Relaxed structures: PbTi0.25Ge0.75O3/NaSbO3 on SrTiO3(001)

Each layer is strained to the substrate's lattice, and an alloy is one ordered cell. In a superlattice, the layers' middles were held while the interfaces relaxed.

A superlattice of the two layers (Ge10Na11O72Pb13Sb11Ti3), relaxed in r2SCAN:
120
Lattice="5.524 0 0 0 5.524 0 -0.0012 -0.0001 45.8647" pbc="T T T"
Ge 2.74 2.751 0.072
Sb 5.519 5.516 0.064
O 4.018 1.31 0.213
O 4.209 4.026 0.212
O 0.453 0.093 1.941
Na 5.499 2.636 1.857
O 2.344 2.842 1.873
Na 2.785 5.366 1.859
O 3.921 1.153 3.477
O 4.37 3.925 3.474
Sb 2.766 2.756 3.793
Sb 5.515 5.521 3.84
O 1.595 4.341 4.146
O 1.163 1.583 4.153
Na 2.713 0.187 5.714
O 3.245 2.643 5.719
Na 0.044 2.943 5.717
O 5.027 5.4 5.736
O 1.167 1.585 7.289
O 1.595 4.347 7.289
Sb 0 0 7.634
Sb 2.762 2.762 7.634
O 3.929 1.177 7.979
O 4.357 3.939 7.979
O 0.491 0.118 9.542
Na 5.479 2.575 9.542
O 2.271 2.88 9.542
Na 2.807 5.337 9.542
O 3.929 1.177 11.106
O 4.357 3.939 11.106
Sb 0 0 11.451
Sb 2.762 2.762 11.451
O 1.167 1.585 11.796
O 1.595 4.347 11.796
Na 2.717 0.187 13.359
O 3.253 2.644 13.359
Na 0.045 2.949 13.359
O 5.033 5.406 13.359
O 1.165 1.586 14.911
O 1.596 4.351 14.937
Sb 5.518 0.005 15.257
Sb 2.762 2.759 15.261
O 3.924 1.173 15.603
O 4.356 3.94 15.613
O 0.463 0.149 17.16
Na 5.487 2.595 17.177
O 2.288 2.84 17.166
Na 2.785 5.336 17.157
O 3.913 1.168 18.78
O 4.332 3.95 18.757
Sb 2.748 2.752 19.081
Sb 5.512 5.522 19.057
O 1.583 4.354 19.273
O 1.14 1.61 19.4
O 3.096 2.794 21.015
O 5.332 5.454 21.002
Pb 2.702 0.012 21.198
Na 5.521 2.802 21.225
O 1.43 1.421 22.836
O 1.447 4.123 22.844
Ti 5.458 0.007 22.937
Ge 2.766 2.768 22.935
O 4.14 1.408 23.023
O 4.134 4.127 23.048
O 0.084 0.006 24.894
Pb 2.725 0.001 24.902
Pb 0.009 2.768 24.857
O 2.683 2.755 24.87
Ge 5.522 0.003 26.749
O 4.147 1.385 26.719
O 4.145 4.142 26.713
O 1.389 1.38 26.795
Ge 2.756 2.763 26.75
O 1.388 4.144 26.788
Pb 2.756 0.001 28.632
O 2.8 2.764 28.633
Pb 5.512 2.763 28.623
O 5.501 5.522 28.609
Ti 0 0 30.559
O 1.406 1.407 30.557
O 4.117 1.406 30.561
Ge 2.762 2.762 30.559
O 1.406 4.118 30.557
O 4.117 4.117 30.562
O 0.002 0 32.521
Pb 2.762 0 32.502
Pb 0 2.762 32.502
O 2.757 2.761 32.496
Ge -0.001 0 34.385
O 1.383 1.382 34.389
O 4.141 1.383 34.383
Ge 2.761 2.762 34.385
O 1.382 4.141 34.388
O 4.14 4.142 34.382
O 5.52 -0.001 36.25
Pb 2.761 0 36.269
Pb -0.001 2.762 36.269
O 2.766 2.763 36.274
O 1.394 1.417 38.189
O 4.106 1.415 38.242
Ge 2.764 2.762 38.214
O 1.396 4.123 38.186
O 4.103 4.127 38.24
Ti 0.021 5.522 38.209
Pb 0.025 2.753 40.149
Pb 2.793 5.516 40.149
O 0.053 0.009 40.17
O 2.66 2.782 40.164
O 4.142 1.394 41.944
O 4.128 4.166 41.949
Ge 5.515 0.005 42.028
O 1.368 1.39 42.123
Ge 2.785 2.769 42.057
O 1.367 4.155 42.127
Pb 2.736 0.021 43.918
O 5.36 0.013 43.921
Pb 0.019 2.775 43.918
O 2.918 2.763 43.958
O 1.321 1.475 45.651
O 1.47 4.193 45.652
